Relaxed surfaces of Rh3AsSe7 (R3)

Miller indices refer to the conventional cell with roughly a = 8.5 Å, c = 10.2 Å. A slab's termination, or an adsorbate's site, needn't be the most stable one. Unless it was free, the lattice is the bulk crystal's, which may come from another functional.

A (10-11) slab (2 As, 6 Rh and 14 Se atoms), relaxed in r2SCAN+rVV10 with the first 11 atoms held:
22
Lattice="5.9669 0 0 -0.0353 5.9668 0 0 0 24.6837" pbc="T T F"
Se 5.223 3.623 10.145
Se 3.636 0.653 10.157
Rh 5.892 5.927 10.817
Se 0.631 2.242 11.547
Se 2.198 5.236 11.531
Se 5.181 5.212 13.137
Se 3.592 2.22 13.152
Rh 5.892 2.888 13.838
Rh 2.853 5.909 13.838
As 0.642 0.646 14.546
Se 2.203 3.614 14.527
Se 5.227 5.216 7.137
Se 3.692 2.19 7.203
Rh 5.905 2.962 7.951
Rh 2.95 5.955 7.966
Se 2.241 3.677 8.435
As 0.675 0.678 8.541
Se 3.601 0.559 16.166
Se 5.212 3.517 16.178
Rh 5.918 5.853 16.665
Se 0.586 2.071 17.507
Se 2.186 5.12 17.469

A (10-10) slab (5 As, 15 Rh and 35 Se atoms), relaxed in r2SCAN+rVV10 with the first 24 atoms held:
55
Lattice="8.4634 0 0 0 10.2736 0 0 0 27.7486" pbc="T T F"
Rh 2.142 8.56 11.399
Rh 6.321 8.56 11.398
Se 1.133 3.009 11.953
Se 7.481 0.391 12.056
Se 6.364 3.815 12.508
Se 4.232 1.185 12.605
Rh 0 5.136 12.574
As 4.232 9.031 12.605
Se 2.113 6.434 12.69
Se 7.314 7.24 13.249
Se 0.986 9.859 13.171
Rh 2.089 1.711 13.841
Rh 6.374 1.711 13.842
Se 5.365 6.434 14.397
Se 3.249 3.815 14.5
As 0 2.182 15.048
Se 0 4.61 15.048
Se 2.133 7.24 14.951
Rh 4.232 8.56 15.017
Se 6.345 9.859 15.133
Se 5.217 3.009 15.614
Se 3.082 0.391 15.692
Rh 2.142 5.136 16.285
Rh 6.321 5.136 16.284
Se 8.383 4.582 7.505
Se 1.252 2.755 8.141
Rh 1.859 4.894 9.133
Rh 6.606 5.163 9.093
Se 3.051 7.021 9.496
Se 5.29 9.926 9.509
Se 2.889 10.245 9.732
Se 8.447 8.171 10.065
Se 6.466 3.021 10.181
Rh 4.341 1.858 10.293
As 0.037 5.786 10.301
Se 5.168 6.426 10.59
Se 3.138 3.849 10.892
Se 1.111 9.783 16.714
Se 7.425 7.207 17.032
Se 6.465 0.361 17.432
Rh 0.088 1.633 17.437
As 4.221 5.66 17.433
Se 4.155 8.133 17.472
Se 2.14 3.007 17.64
Se 0.985 6.381 18.103
Se 7.29 3.754 18.192
Rh 1.995 8.552 18.646
Rh 6.334 8.564 18.671
Se 5.321 3.114 19.346
Se 0.98 0.601 19.634
Rh 4.117 5.143 19.716
Se 2.041 3.881 19.822
As 8.357 8.822 20.003
Se 5.529 7.01 20.342
Se 3.124 7.332 20.572

A (02-21) slab (3 As, 9 Rh and 21 Se atoms), relaxed in r2SCAN+rVV10 with the first 11 atoms held:
33
Lattice="8.4134 0 0 -4.1566 7.3149 0 0 0 25.4783" pbc="T T F"
Se 1.107 0.686 11.432
Se 6.302 2.366 11.405
As 1.011 4.308 11.437
Se 4.216 4.894 12.23
Rh -0.006 2.483 12.732
Rh 2.096 6.094 12.731
Rh -2.112 6.124 12.775
Se 4.157 0.01 13.281
Se 7.399 0.591 14.073
Se 2.085 2.543 14.078
Se -1.13 4.243 14.074
Se 3.121 1.903 7.672
As 5.433 1.789 8.016
Se 1.053 5.424 7.977
Se -0.004 3.265 8.257
Rh 4.216 0.052 9.371
Rh 2.151 3.541 9.418
Rh 6.284 3.635 9.375
Se 4.2 4.747 9.81
Se 6.315 0.056 10.625
Se -0.996 5.509 10.63
Se 3.118 1.758 10.765
Se 5.31 3.112 14.888
Se 2.111 4.788 14.893
As -3.175 6.74 14.851
Se 4.135 0.039 15.732
Rh 1.909 1.204 16.127
Rh 6.382 1.256 16.126
Rh 4.276 4.996 16.107
Se -0.08 2.509 16.742
Se 3.135 6.732 17.428
Se -2.41 5.124 17.79
Se 1.166 0.113 18.177

A (3-2-12) slab (5 As, 15 Rh and 35 Se atoms), relaxed in r2SCAN+rVV10 with the first 22 atoms held:
55
Lattice="8.4134 0 0 0.0501 10.3552 0 0 0 26.0485" pbc="T T F"
Rh 8.407 5.213 10.885
As 5.218 9.96 11.495
Se 7.283 7.32 11.564
Se 8.372 0.422 12.047
Rh 6.252 1.72 12.119
Se 2.085 5.718 12.134
Se 2.095 8.119 12.112
Rh 2.045 1.764 12.151
Se 4.157 3.064 12.227
Se 5.313 6.544 12.697
Se 7.399 3.876 12.781
Rh 4.201 8.671 13.324
As 0.961 3.064 13.933
Se 3.026 0.423 14.002
Se 6.252 1.222 14.55
Se 4.166 3.88 14.485
Rh 2.045 5.179 14.558
Rh 6.252 5.222 14.589
Se 6.292 9.176 14.573
Se 8.364 6.522 14.665
Se 1.107 10.003 15.135
Se 3.192 7.334 15.219
Se 0.078 4.278 6.733
Se 2.283 1.175 7.102
Rh 6.445 5.258 7.386
Se 4.216 6.31 7.372
Se 2.838 9.241 7.361
Rh 2.123 5.06 7.542
Se 7.443 7.359 7.848
Se 5.219 10.008 7.812
Rh 4.118 1.757 8.593
As 0.995 6.524 9.042
Se 3.157 3.865 9.273
Se 4.249 7.267 9.626
Se 6.294 2.247 9.66
Se 6.361 4.659 9.651
Rh 2.185 8.602 9.664
Rh 6.252 8.637 9.678
Se 8.434 9.955 9.743
Se 1.104 3.095 10.272
Se 3.18 0.436 10.387
Rh 8.329 1.756 15.717
As 5.237 6.57 16.3
Se 7.231 3.876 16.46
Se 8.425 7.452 16.926
Rh 6.329 8.64 16.935
Se 2.028 2.088 16.972
Rh 2.047 8.817 16.999
Se 2.043 4.678 17.098
Se 7.32 0.468 17.728
Se 5.397 3.436 17.933
Se 4.272 9.463 17.928
Rh 4.106 5.421 18
As 1.189 0.187 18.496
Se 3.166 7.521 18.839

A (10-11) slab (2 As, 6 Rh and 14 Se atoms), relaxed in RPBE with the first 11 atoms held:
22
Lattice="6.0867 0 0 -0.0372 6.0866 0 0 0 24.8986" pbc="T T F"
Se 3.814 2.107 5.916
Se 5.267 5.305 5.915
Se 2.075 3.86 6.261
Rh 5.95 2.982 6.706
Rh 2.976 6.041 6.734
As 0.664 0.671 7.323
Se 5.351 3.704 8.945
Se 3.715 0.641 8.957
Rh 6.007 6.045 9.639
Se 0.618 2.275 10.392
Se 2.23 5.365 10.377
Se 5.288 5.281 12.025
Se 3.671 2.23 12.079
Rh 2.929 6 12.736
Rh 6.01 2.925 12.752
As 0.69 0.645 13.415
Se 2.244 3.669 13.445
Se 3.718 0.507 15.094
Se 5.367 3.564 15.133
Rh -0.003 5.946 15.594
Se 0.627 2.063 16.46
Se 2.25 5.234 16.45

A (10-11) slab with H added as an adsorbate (2 As, 1 H, 6 Rh and 14 Se atoms), relaxed in RPBE with the first 11 atoms held:
23
Lattice="6.0867 0 0 -0.0372 6.0866 0 0 0 24.8986" pbc="T T F"
Se 3.814 2.107 5.916
Se 5.267 5.305 5.915
Se 2.075 3.86 6.261
Rh 5.95 2.982 6.706
Rh 2.976 6.041 6.734
As 0.664 0.671 7.323
Se 5.351 3.704 8.945
Se 3.715 0.641 8.957
Rh 6.007 6.045 9.639
Se 0.618 2.275 10.392
Se 2.23 5.365 10.377
Se 5.285 5.272 12.012
Se 3.673 2.211 12.09
Rh 6.009 2.918 12.742
Rh 2.918 5.975 12.751
As 0.671 0.637 13.427
Se 2.22 3.653 13.421
Se 3.747 0.522 15.057
Se 5.349 3.616 15.104
Rh 6.035 5.976 15.632
H 2.363 4.039 16.185
Se 0.392 2.129 16.614
Se 2.168 5.442 16.681

A (10-11) slab with H added as an adsorbate (2 As, 1 H, 6 Rh and 14 Se atoms), relaxed in RPBE with the first 11 atoms held:
23
Lattice="6.0867 0 0 -0.0372 6.0866 0 0 0 24.8986" pbc="T T F"
Se 0.588 2.083 5.941
Se 2.217 5.241 5.958
Rh 6.043 5.957 6.796
Se 3.679 0.525 7.308
Se 5.342 3.577 7.289
As 0.654 0.658 8.953
Se 2.234 3.691 8.998
Rh 6.008 2.942 9.677
Rh 2.905 6.025 9.676
Se 3.671 2.252 10.352
Se 5.282 5.314 10.392
Se 0.61 2.33 12.023
Se 2.226 5.4 12.055
Rh 6.045 0.002 12.769
Se 3.747 0.71 13.445
Se 5.364 3.751 13.437
As 0.724 0.665 15.122
Se 2.31 3.731 15.352
Rh 3.086 6.061 15.65
Rh -0.017 2.961 15.794
Se 3.835 2.177 16.488
Se 5.387 5.295 16.554
H 0.368 2.551 17.268

A (10-11) slab with CO added as an adsorbate (2 As, 1 C, 1 O, 6 Rh and 14 Se atoms), relaxed in RPBE with the first 11 atoms held:
24
Lattice="6.0867 0 0 -0.0372 6.0866 0 0 0 24.8986" pbc="T T F"
Se 0.588 2.083 5.941
Se 2.217 5.241 5.958
Rh 6.043 5.957 6.796
Se 3.679 0.525 7.308
Se 5.342 3.577 7.289
As 0.654 0.658 8.953
Se 2.234 3.691 8.998
Rh 6.008 2.942 9.677
Rh 2.905 6.025 9.676
Se 3.671 2.252 10.352
Se 5.282 5.314 10.392
Se 0.614 2.309 12.028
Se 2.215 5.404 12.025
Rh 6.029 0.002 12.763
Se 3.721 0.711 13.395
Se 5.36 3.733 13.489
As 0.706 0.704 15.071
Se 2.324 3.809 15.139
Rh 3.063 0.035 15.65
Rh 0.002 3.057 15.849
Se 3.707 2.283 16.46
Se 5.321 5.433 16.545
C 0.471 2.686 17.638
O 0.745 2.511 18.745

A (10-11) slab with CO added as an adsorbate (2 As, 1 C, 1 O, 6 Rh and 14 Se atoms), relaxed in RPBE with the first 11 atoms held:
24
Lattice="6.0867 0 0 -0.0372 6.0866 0 0 0 24.8986" pbc="T T F"
Se 3.814 2.107 5.916
Se 5.267 5.305 5.915
Se 2.075 3.86 6.261
Rh 5.95 2.982 6.706
Rh 2.976 6.041 6.734
As 0.664 0.671 7.323
Se 5.351 3.704 8.945
Se 3.715 0.641 8.957
Rh 6.007 6.045 9.639
Se 0.618 2.275 10.392
Se 2.23 5.365 10.377
Se 5.287 5.308 12.032
Se 3.679 2.249 12.068
Rh 6.022 2.943 12.741
Rh 2.911 6.025 12.727
Se 2.243 3.701 13.42
As 0.655 0.655 13.458
Se 3.601 0.549 15.095
Se 5.307 3.559 15.073
Rh 5.949 5.952 15.794
Se 2.192 5.233 16.432
Se 0.5 2.212 16.547
C 5.443 5.608 17.608
O 5.2 5.48 18.726

A (10-11) slab (2 As, 6 Rh and 14 Se atoms), relaxed in RPBE with the first 11 atoms held:
22
Lattice="6.0867 0 0 -0.0372 6.0866 0 0 0 24.8986" pbc="T T F"
Se 0.588 2.083 5.941
Se 2.217 5.241 5.958
Rh 6.043 5.957 6.796
Se 3.679 0.525 7.308
Se 5.342 3.577 7.289
As 0.654 0.658 8.953
Se 2.234 3.691 8.998
Rh 6.008 2.942 9.677
Rh 2.905 6.025 9.676
Se 3.671 2.252 10.352
Se 5.282 5.314 10.392
Se 0.611 2.307 12.026
Se 2.228 5.393 12.04
Rh 6.007 6.067 12.781
Se 3.736 0.7 13.429
Se 5.363 3.742 13.489
As 0.707 0.72 15.1
Se 2.292 3.797 15.295
Rh 3.076 0.027 15.663
Rh 6.036 3.053 15.708
Se 3.815 2.244 16.453
Se 5.34 5.352 16.512
